Relaxed structures: Fm-3m KCl(100) on Pn-3m Cu2O(111)

5 cells of KCl(100) on 3 of Cu2O(111), with [001] along [10-1]; the film is strained by −0.1% and −3.9% in the plane and +0.7% along its normal. The learned potential PET-MAD placed the film on the substrate, for up to three pairs of terminations. DFT then relaxed up to 6 Å on each side of the interface, with the rest of the substrate held and the rest of the film rigid, and the same atoms of each slab alone.

The interface (30 Cl, 108 Cu, 30 K and 54 O atoms), relaxed in r2SCAN+rVV10:
222
Lattice="5.996 0 0 -2.998 15.578 0 0 0 51.84" pbc="T T F"
O 2.999 1.243 6.656
O 0.001 6.436 6.656
O 2.999 11.629 6.656
Cu 1.519 0.443 7.311
Cu 4.487 0.474 7.327
Cu 2.973 2.923 7.323
Cu 4.517 5.636 7.311
Cu 1.489 5.667 7.327
Cu -0.025 8.116 7.323
Cu 1.519 10.828 7.311
Cu -1.509 10.86 7.327
Cu 2.973 13.308 7.323
Cu 0.066 2.376 7.54
Cu 3.064 7.569 7.54
Cu 0.066 12.761 7.54
O 2.997 4.708 7.813
O -0.001 9.9 7.813
O 2.997 15.093 7.813
O -0.016 3.453 9.102
O 2.982 8.646 9.102
O -0.016 13.838 9.102
Cu 3.002 4.97 9.652
Cu -0.008 5.177 9.68
Cu 0.005 10.162 9.652
Cu 2.99 10.37 9.68
Cu 3.002 15.355 9.652
Cu -0.008 15.562 9.68
Cu 1.473 2.617 9.774
Cu 4.5 2.603 9.767
Cu 1.502 7.796 9.767
Cu 4.471 7.809 9.774
Cu -1.496 12.989 9.767
Cu 1.473 13.002 9.774
O 2.985 1.713 10.288
O -0.013 6.906 10.288
O 2.985 12.098 10.288
O 0 0 11.486
O 2.998 5.193 11.486
O 0 10.385 11.486
Cu 0 1.731 12.098
Cu 2.998 1.731 12.098
Cu 1.499 4.327 12.098
Cu 4.497 4.327 12.098
Cu 0 6.923 12.098
Cu 2.998 6.923 12.098
Cu -1.499 9.52 12.098
Cu 1.499 9.52 12.098
Cu 0 12.116 12.098
Cu 2.998 12.116 12.098
Cu -1.499 14.713 12.098
Cu 1.499 14.713 12.098
O 0 3.462 12.71
O 2.998 8.654 12.71
O 0 13.847 12.71
O 2.998 1.731 13.934
O 0 6.923 13.934
O 2.998 12.116 13.934
Cu 1.499 0.865 14.546
Cu 4.497 0.865 14.546
Cu 0 3.462 14.546
Cu 2.998 3.462 14.546
Cu 1.499 6.058 14.546
Cu 4.497 6.058 14.546
Cu 0 8.654 14.546
Cu 2.998 8.654 14.546
Cu -1.499 11.251 14.546
Cu 1.499 11.251 14.546
Cu 0 13.847 14.546
Cu 2.998 13.847 14.546
O 0 0 15.158
O 2.998 5.193 15.158
O 0 10.385 15.158
O 0 3.462 16.382
O 2.998 8.654 16.382
O 0 13.847 16.382
Cu 0 0 16.994
Cu 2.998 0 16.994
Cu 1.499 2.596 16.994
Cu 4.497 2.596 16.994
Cu 0 5.193 16.994
Cu 2.998 5.193 16.994
Cu -1.499 7.789 16.994
Cu 1.499 7.789 16.994
Cu 0 10.385 16.994
Cu 2.998 10.385 16.994
Cu -1.499 12.982 16.994
Cu 1.499 12.982 16.994
O 2.998 1.731 17.606
O 0 6.923 17.606
O 2.998 12.116 17.606
O 0 0 18.83
O 2.998 5.193 18.83
O 0 10.385 18.83
Cu 0 1.731 19.442
Cu 2.998 1.731 19.442
Cu 1.499 4.327 19.442
Cu 4.497 4.327 19.442
Cu 0 6.923 19.442
Cu 2.998 6.923 19.442
Cu -1.499 9.52 19.442
Cu 1.499 9.52 19.442
Cu 0 12.116 19.442
Cu 2.998 12.116 19.442
Cu -1.499 14.713 19.442
Cu 1.499 14.713 19.442
O 0 3.462 20.053
O 2.998 8.654 20.053
O 0 13.847 20.053
O 2.998 1.731 21.277
O 0 6.923 21.277
O 2.998 12.116 21.277
Cu 1.499 0.865 21.889
Cu 4.497 0.865 21.889
Cu 0 3.462 21.889
Cu 2.998 3.462 21.889
Cu 1.499 6.058 21.889
Cu 4.497 6.058 21.889
Cu 0 8.654 21.889
Cu 2.998 8.654 21.889
Cu -1.499 11.251 21.889
Cu 1.499 11.251 21.889
Cu 0 13.847 21.889
Cu 2.998 13.847 21.889
O 0 0 22.497
O 2.997 5.193 22.484
O 0.001 10.386 22.482
O 0.01 3.471 23.708
O 2.872 8.659 23.709
O 0.091 13.832 23.706
Cu 0.198 0.022 24.322
Cu 3.096 0.028 24.271
Cu 1.529 2.599 24.348
Cu 4.476 2.602 24.29
Cu -0.086 5.215 24.33
Cu 2.846 5.19 24.309
Cu 1.353 7.793 24.347
Cu 4.38 7.769 24.32
Cu -0.06 10.331 24.31
Cu -1.429 12.943 24.312
Cu 1.616 12.952 24.305
Cu 2.951 10.395 24.367
O 3.022 1.727 25.026
O -0.135 6.922 25.041
O 3.083 12.105 25.062
O 2.719 5.193 26.141
O -0.178 10.289 26.142
O 0.384 0.049 26.165
Cu 0.02 1.853 26.378
Cu 1.831 14.652 26.436
Cu 4.303 4.308 26.457
Cu 2.786 7.002 26.494
Cu -1.747 9.38 26.475
Cu 0.065 12.082 26.454
Cu -1.046 14.689 26.472
Cu 1.165 4.329 26.616
Cu 1.364 9.422 26.627
Cu 3.487 1.315 26.826
Cu -0.6 6.883 26.879
Cu 3.448 12.555 26.869
O 0.394 13.75 27.087
O -0.296 3.432 27.23
O 2.823 8.625 27.347
Cl 3.864 0.952 29.018
Cl -2.305 13.05 29.031
Cl -1.064 6.92 29.061
K 0.912 1.074 29.191
K 4.036 9.997 29.423
K 1.829 7.195 29.474
K 0.744 13.26 29.537
K 4.633 3.946 29.555
Cl 1.666 4.088 29.796
Cl 1.017 10.235 29.777
Cl 1.118 0.744 32.413
K 4.118 0.859 32.57
K 4.395 7.018 32.6
Cl 1.392 7.064 32.645
Cl -1.835 10.121 32.628
K -1.923 13.209 32.562
Cl 1.081 13.353 32.645
K 1.362 3.933 32.712
Cl 4.368 3.918 32.698
K 1.166 10.174 32.717
K 1.221 0.805 35.764
Cl 4.219 0.805 35.764
Cl 1.221 3.921 35.764
K 4.219 3.921 35.764
K 1.221 7.037 35.764
Cl 4.219 7.037 35.764
K -1.777 10.152 35.764
Cl 1.221 10.152 35.764
Cl -1.777 13.268 35.764
K 1.221 13.268 35.764
Cl 1.221 0.805 38.905
K 4.219 0.805 38.905
K 1.221 3.921 38.905
Cl 4.219 3.921 38.905
Cl 1.221 7.037 38.905
K 4.219 7.037 38.905
Cl -1.777 10.152 38.905
K 1.221 10.152 38.905
K -1.777 13.268 38.905
Cl 1.221 13.268 38.905
K 1.229 0.812 42.042
Cl 4.226 0.81 42.043
Cl 1.228 3.925 42.043
K 4.227 3.928 42.042
K 1.229 7.044 42.042
Cl 4.226 7.041 42.043
K -1.769 10.159 42.042
Cl 1.228 10.156 42.043
Cl -1.77 13.272 42.043
K 1.229 13.275 42.042
Cl 1.224 0.81 45.177
K 4.221 0.81 45.152
K 1.224 3.926 45.152
Cl 4.222 3.926 45.177
Cl 1.224 7.041 45.177
K 4.221 7.041 45.152
Cl -1.774 10.157 45.177
K 1.224 10.157 45.152
K -1.774 13.273 45.152
Cl 1.224 13.272 45.177

The strained slab of Fm-3m KCl(100) alone (30 Cl and 30 K atoms), relaxed in r2SCAN+rVV10:
60
Lattice="5.996 0 0 -2.998 15.578 0 0 0 28.8" pbc="T T F"
K 1.232 0.817 6.591
Cl 4.226 0.814 6.564
Cl 1.223 3.93 6.559
K 4.217 3.927 6.578
K 1.223 7.05 6.586
Cl 4.225 7.04 6.562
K -1.774 10.154 6.587
Cl 1.223 10.16 6.558
Cl -1.772 13.274 6.561
K 1.228 13.275 6.583
Cl 1.226 0.809 9.695
K 4.225 0.806 9.695
K 1.22 3.925 9.69
Cl 4.218 3.923 9.692
Cl 1.22 7.041 9.692
K 4.218 7.037 9.69
Cl -1.776 10.155 9.695
K 1.223 10.156 9.693
K -1.771 13.272 9.69
Cl 1.226 13.27 9.693
K 1.219 0.805 12.829
Cl 4.217 0.805 12.829
Cl 1.219 3.92 12.829
K 4.217 3.92 12.829
K 1.219 7.036 12.829
Cl 4.217 7.036 12.829
K -1.779 10.151 12.829
Cl 1.219 10.151 12.829
Cl -1.779 13.267 12.829
K 1.219 13.267 12.829
Cl 1.219 0.805 15.97
K 4.217 0.805 15.97
K 1.219 3.92 15.97
Cl 4.217 3.92 15.97
Cl 1.219 7.036 15.97
K 4.217 7.036 15.97
Cl -1.779 10.151 15.97
K 1.219 10.151 15.97
K -1.779 13.267 15.97
Cl 1.219 13.267 15.97
K 1.227 0.811 19.107
Cl 4.225 0.809 19.108
Cl 1.227 3.924 19.108
K 4.225 3.927 19.107
K 1.227 7.043 19.107
Cl 4.225 7.04 19.108
K -1.771 10.158 19.107
Cl 1.227 10.155 19.108
Cl -1.771 13.271 19.108
K 1.227 13.274 19.107
Cl 1.222 0.809 22.242
K 4.22 0.809 22.217
K 1.222 3.925 22.217
Cl 4.22 3.925 22.242
Cl 1.222 7.04 22.242
K 4.22 7.04 22.217
Cl -1.776 10.156 22.242
K 1.222 10.156 22.217
K -1.776 13.271 22.217
Cl 1.222 13.271 22.242
